Relaxed surfaces of CdHgSe2 (I-42d)

Miller indices refer to the conventional cell with roughly a = 6.1 Å, c = 12.2 Å. A slab's termination, or an adsorbate's site, needn't be the most stable one. Unless it was free, the lattice is the bulk crystal's, which may come from another functional.

A (101) slab (12 Cd, 12 Hg and 24 Se atoms), relaxed in r2SCAN+rVV10 with the first 22 atoms held:
48
Lattice="6.1167 0 0 0 13.7083 0 0 0 30.8021" pbc="T T F"
Se 4.588 4.823 11.963
Se 1.529 11.677 11.963
Hg 0 2.76 12.664
Hg 3.058 9.614 12.664
Se 4.569 0.706 13.348
Se 1.51 7.56 13.348
Hg 3.058 5.505 14.033
Hg 0 12.359 14.033
Se 1.529 3.442 14.734
Se 4.588 10.296 14.734
Cd 3.058 1.396 15.401
Cd 0 8.25 15.401
Se 4.606 6.195 16.085
Se 1.548 13.049 16.085
Cd 0 4.14 16.77
Cd 3.058 10.995 16.77
Se 4.588 2.094 17.437
Se 1.529 8.948 17.437
Hg 0 0.031 18.138
Hg 3.058 6.885 18.138
Se 1.51 4.83 18.822
Se 4.569 11.685 18.822
Se 1.276 10.271 7.59
Se 4.428 3.22 7.77
Hg 0.021 4.866 8.335
Hg 3.047 9.436 8.998
Se 4.348 12.888 9.029
Hg 5.715 1.299 9.209
Se 1.76 6.351 9.219
Cd 0.138 11.178 9.716
Cd 3.069 4.13 9.891
Se 1.614 2.037 10.657
Se 4.803 9.017 10.729
Cd 0.097 6.793 11.254
Cd 3.176 13.586 11.252
Hg 3.079 2.797 19.508
Hg 0.249 9.89 19.561
Se 1.682 0.594 20.13
Se 4.63 7.658 20.159
Cd 6.072 5.562 20.846
Cd 3.23 12.171 21.116
Se 4.863 3.267 21.507
Cd 2.607 8.236 21.671
Se 1.341 10.441 21.824
Cd 5.982 0.423 21.878
Hg 3.087 4.686 22.437
Se 1.365 6.322 23.019
Se 4.248 13.133 23.255

A (101) slab (12 Cd, 12 Hg and 24 Se atoms), relaxed in r2SCAN+rVV10:
48
Lattice="6.1167 0 0 0 13.7083 0 0 0 30.8021" pbc="T T F"
Se 1.884 10.729 7.305
Hg 1.987 8.386 7.993
Se 4.4 12.988 8.339
Se 1.226 6.01 8.355
Cd 6.008 10.901 8.941
Hg 0.058 0.836 9.026
Se 4.545 8.815 9.691
Cd 2.842 4.716 9.776
Se 1.858 2.162 10.126
Cd 6.112 6.933 10.587
Cd 3.18 13.5 10.616
Se 1.407 11.652 11.2
Se 4.794 4.732 11.388
Hg 3.2 9.749 11.691
Hg 0.154 2.472 12.248
Se 1.582 7.66 12.582
Se 4.629 0.526 12.712
Hg 3.157 5.701 13.285
Hg 0.153 12.119 13.458
Se 4.531 10.219 14.014
Se 1.668 3.542 14.092
Cd 3.121 1.431 14.686
Cd 0.075 8.254 14.671
Se 4.698 6.18 15.387
Se 1.64 13.064 15.415
Cd 0.063 4.105 16.116
Cd 3.133 10.991 16.131
Se 4.726 1.994 16.71
Se 1.473 9.026 16.788
Hg 3.212 7.126 17.344
Hg 0.098 13.544 17.517
Se 1.571 5.01 18.09
Se 4.641 11.584 18.22
Hg 3.213 3.064 18.554
Hg 0.142 9.495 19.111
Se 1.736 0.804 19.414
Se 4.466 7.592 19.602
Cd 0.121 5.745 20.186
Cd 3.054 12.311 20.215
Se 4.917 3.374 20.676
Cd 5.901 0.82 21.026
Se 1.487 10.429 21.111
Hg 3.116 4.7 21.776
Cd 2.95 8.343 21.861
Se 4.285 13.234 22.447
Se 1.342 6.256 22.463
Hg 5.046 10.858 22.809
Se 4.942 8.515 23.497

A (001) slab (12 Cd, 12 Hg and 24 Se atoms), relaxed in r2SCAN+rVV10 with the first 28 atoms held:
48
Lattice="8.6503 0 0 0 8.6503 0 0 0 32.782" pbc="T T F"
Se 6.474 0.013 11.791
Se 2.149 4.338 11.791
Se 6.501 4.312 11.791
Se 2.176 8.637 11.791
Hg 2.163 2.163 13.324
Cd 6.488 2.163 13.324
Cd 2.163 6.488 13.324
Hg 6.488 6.488 13.324
Se 8.637 2.149 14.858
Se 4.338 2.176 14.858
Se 0.013 6.501 14.858
Se 4.312 6.474 14.858
Cd 0 0 16.391
Hg 4.325 0 16.391
Hg 0 4.325 16.391
Cd 4.325 4.325 16.391
Se 2.149 0.013 17.925
Se 2.176 4.312 17.925
Se 6.474 4.338 17.925
Se 6.501 8.637 17.925
Cd 2.163 2.163 19.458
Hg 6.488 2.163 19.458
Hg 2.163 6.488 19.458
Cd 6.488 6.488 19.458
Se 4.312 2.149 20.992
Se 0.013 2.176 20.992
Se 4.338 6.501 20.992
Se 8.637 6.474 20.992
Hg 6.488 2.163 8.524
Se 0.278 2.161 8.635
Se 4.047 2.164 8.635
Se 0.283 6.446 8.637
Se 4.042 6.529 8.637
Cd 6.488 6.488 8.594
Cd 4.274 0.018 10.234
Cd 0.051 4.308 10.234
Hg 4.277 4.358 10.218
Hg 0.048 8.617 10.218
Hg 0.021 0.009 22.566
Cd 4.294 0.03 22.551
Cd 0.031 4.295 22.551
Hg 4.304 4.317 22.566
Se 2.156 0.958 24.052
Se 2.169 3.367 24.052
Se 6.52 4.618 24.117
Se 6.456 8.358 24.117
Cd 6.488 2.163 24.241
Hg 6.488 6.488 27.199

A (001) slab (6 Cd, 6 Hg and 12 Se atoms), relaxed in r2SCAN+rVV10:
24
Lattice="6.1167 0 0 0 6.1167 0 0 0 32.782" pbc="T T F"
Se 1.248 4.325 7.058
Hg 3.083 4.186 8.663
Cd 0.456 5.883 8.909
Se 1.696 1.703 10.111
Se 4.698 4.805 10.463
Cd 6.074 2.865 11.673
Hg 2.754 0.164 11.927
Se 4.569 1.518 13.35
Se 1.424 4.484 13.297
Cd 3.053 3.082 14.831
Hg 0.01 6.094 14.885
Se 1.557 1.529 16.391
Se 4.535 4.588 16.391
Hg 0.01 3.081 17.897
Cd 3.053 6.093 17.951
Se 4.569 1.541 19.432
Se 1.424 4.691 19.485
Hg 2.754 2.894 20.855
Cd 6.074 0.194 21.109
Se 4.698 4.37 22.319
Se 1.696 1.355 22.671
Cd 0.456 3.292 23.873
Hg 3.083 4.989 24.119
Se 1.248 4.85 25.724
